Relaxed structures: Rh3NiGa2

Shear strain was applied to Rh3NiGa2 between [0001] and [11-20]. The strain is the decrease of the right angle between them, in hundredths of a radian. Indices refer to the conventional cell of the ordered crystal (P-3m1). On the cubic axes of the simpler crystal in which Ni and Ga aren't told apart, [0001] is of the type <111> and [11-20] is of the type <110>. Only the atoms relaxed in the strained cells.

Rh3NiGa2 (P-3m1), spin-polarized, relaxed in HISS:
{"group": "P-3m1", "cell": {"a": 4.209, "c": 5.133}, "sites": [["Ga", "2d", "1/3", "2/3", 0.6774], ["Ni", "1a", 0, 0, 0], ["Rh", "1b", 0, 0, 0.5], ["Rh", "2d", "1/3", "2/3", 0.1714]]}

Rh3NiGa2 (P-3m1), spin-polarized, relaxed in HSE06:
{"group": "P-3m1", "cell": {"a": 4.219, "c": 5.155}, "sites": [["Ga", "2d", "1/3", "2/3", 0.6781], ["Ni", "1a", 0, 0, 0], ["Rh", "1b", 0, 0, 0.5], ["Rh", "2d", "1/3", "2/3", 0.1708]]}

Rh3NiGa2 (P-3m1), +0.75% shear strain between [0001] and [11-20], spin-polarized, relaxed in r2SCAN:
{"group": "P-1", "cell": {"a": 4.206, "b": 4.206, "c": 5.152, "alpha": 90.21, "beta": 90.21, "gamma": 120.0}, "sites": [["Ga", "2i", 0.3335, 0.6669, 0.68], ["Ni", "1a", 0, 0, 0], ["Rh", "1b", 0, 0, 0.5], ["Rh", "2i", 0.3331, 0.6664, 0.17]]}

Rh3NiGa2 (P-3m1), +0.75% shear strain between [0001] and [11-20], spin-polarized, relaxed in PBEsol:
{"group": "P-1", "cell": {"a": 4.184, "b": 4.184, "c": 5.128, "alpha": 90.21, "beta": 90.21, "gamma": 120.0}, "sites": [["Ga", "2i", 0.3337, 0.667, 0.6861], ["Ni", "1a", 0, 0, 0], ["Rh", "1b", 0, 0, 0.5], ["Rh", "2i", 0.3327, 0.666, 0.1769]]}

Rh3NiGa2 (P-3m1), +0.75% shear strain between [0001] and [11-20], spin-polarized, relaxed in HISS:
{"group": "P-1", "cell": {"a": 4.209, "b": 4.209, "c": 5.132, "alpha": 90.21, "beta": 90.21, "gamma": 120.0}, "sites": [["Ga", "2i", 0.3334, 0.6667, 0.6775], ["Ni", "1a", 0, 0, 0], ["Rh", "1b", 0, 0, 0.5], ["Rh", "2i", 0.3333, 0.6667, 0.1715]]}

Rh3NiGa2 (P-3m1), +0.75% shear strain between [0001] and [11-20], spin-polarized, relaxed in HSE06:
{"group": "P-1", "cell": {"a": 4.219, "b": 4.219, "c": 5.155, "alpha": 90.21, "beta": 90.21, "gamma": 120.0}, "sites": [["Ga", "2i", 0.3334, 0.6667, 0.6781], ["Ni", "1a", 0, 0, 0], ["Rh", "1b", 0, 0, 0.5], ["Rh", "2i", 0.3334, 0.6667, 0.1708]]}

Rh3NiGa2 (P-3m1), +1.5% shear strain between [0001] and [11-20], spin-polarized, relaxed in r2SCAN:
{"group": "P-1", "cell": {"a": 4.206, "b": 4.206, "c": 5.152, "alpha": 90.43, "beta": 90.43, "gamma": 120.0}, "sites": [["Ga", "2i", 0.3338, 0.6671, 0.6802], ["Ni", "1a", 0, 0, 0], ["Rh", "1b", 0, 0, 0.5], ["Rh", "2i", 0.3327, 0.6661, 0.1702]]}

Rh3NiGa2 (P-3m1), +1.5% shear strain between [0001] and [11-20], spin-polarized, relaxed in PBEsol:
{"group": "P-1", "cell": {"a": 4.184, "b": 4.184, "c": 5.128, "alpha": 90.43, "beta": 90.43, "gamma": 120.0}, "sites": [["Ga", "2i", 0.3341, 0.6674, 0.6861], ["Ni", "1a", 0, 0, 0], ["Rh", "1b", 0, 0, 0.5], ["Rh", "2i", 0.3321, 0.6655, 0.1769]]}

Rh3NiGa2 (P-3m1), +1.5% shear strain between [0001] and [11-20], spin-polarized, relaxed in HISS:
{"group": "P-1", "cell": {"a": 4.209, "b": 4.209, "c": 5.133, "alpha": 90.43, "beta": 90.43, "gamma": 120.0}, "sites": [["Ga", "2i", 0.3335, 0.6668, 0.6775], ["Ni", "1a", 0, 0, 0], ["Rh", "1b", 0, 0, 0.5], ["Rh", "2i", 0.3333, 0.6667, 0.1715]]}

Rh3NiGa2 (P-3m1), +1.5% shear strain between [0001] and [11-20], spin-polarized, relaxed in HSE06:
{"group": "P-1", "cell": {"a": 4.219, "b": 4.219, "c": 5.155, "alpha": 90.43, "beta": 90.43, "gamma": 120.0}, "sites": [["Ga", "2i", 0.3335, 0.6668, 0.6781], ["Ni", "1a", 0, 0, 0], ["Rh", "1b", 0, 0, 0.5], ["Rh", "2i", 0.3333, 0.6667, 0.1709]]}

Rh3NiGa2 (P-3m1), +2.25% shear strain between [0001] and [11-20], spin-polarized, relaxed in r2SCAN:
{"group": "P-1", "cell": {"a": 4.206, "b": 4.206, "c": 5.152, "alpha": 90.64, "beta": 90.64, "gamma": 120.0}, "sites": [["Ga", "2i", 0.3339, 0.6672, 0.6802], ["Ni", "1a", 0, 0, 0], ["Rh", "1b", 0, 0, 0.5], ["Rh", "2i", 0.3326, 0.6658, 0.1702]]}

Rh3NiGa2 (P-3m1), +2.25% shear strain between [0001] and [11-20], spin-polarized, relaxed in PBEsol:
{"group": "P-1", "cell": {"a": 4.184, "b": 4.184, "c": 5.128, "alpha": 90.64, "beta": 90.64, "gamma": 120.0}, "sites": [["Ga", "2i", 0.3344, 0.6677, 0.6861], ["Ni", "1a", 0, 0, 0], ["Rh", "1b", 0, 0, 0.5], ["Rh", "2i", 0.3314, 0.6649, 0.1769]]}

Rh3NiGa2 (P-3m1), +2.25% shear strain between [0001] and [11-20], spin-polarized, relaxed in HISS:
{"group": "P-1", "cell": {"a": 4.209, "b": 4.209, "c": 5.133, "alpha": 90.64, "beta": 90.64, "gamma": 120.0}, "sites": [["Ga", "2i", 0.3336, 0.6669, 0.6775], ["Ni", "1a", 0, 0, 0], ["Rh", "1b", 0, 0, 0.5], ["Rh", "2i", 0.3332, 0.6666, 0.1715]]}

Rh3NiGa2 (P-3m1), +2.25% shear strain between [0001] and [11-20], spin-polarized, relaxed in HSE06:
{"group": "P-1", "cell": {"a": 4.219, "b": 4.219, "c": 5.155, "alpha": 90.64, "beta": 90.64, "gamma": 120.0}, "sites": [["Ga", "2i", 0.3336, 0.6669, 0.6782], ["Ni", "1a", 0, 0, 0], ["Rh", "1b", 0, 0, 0.5], ["Rh", "2i", 0.3333, 0.6667, 0.1709]]}
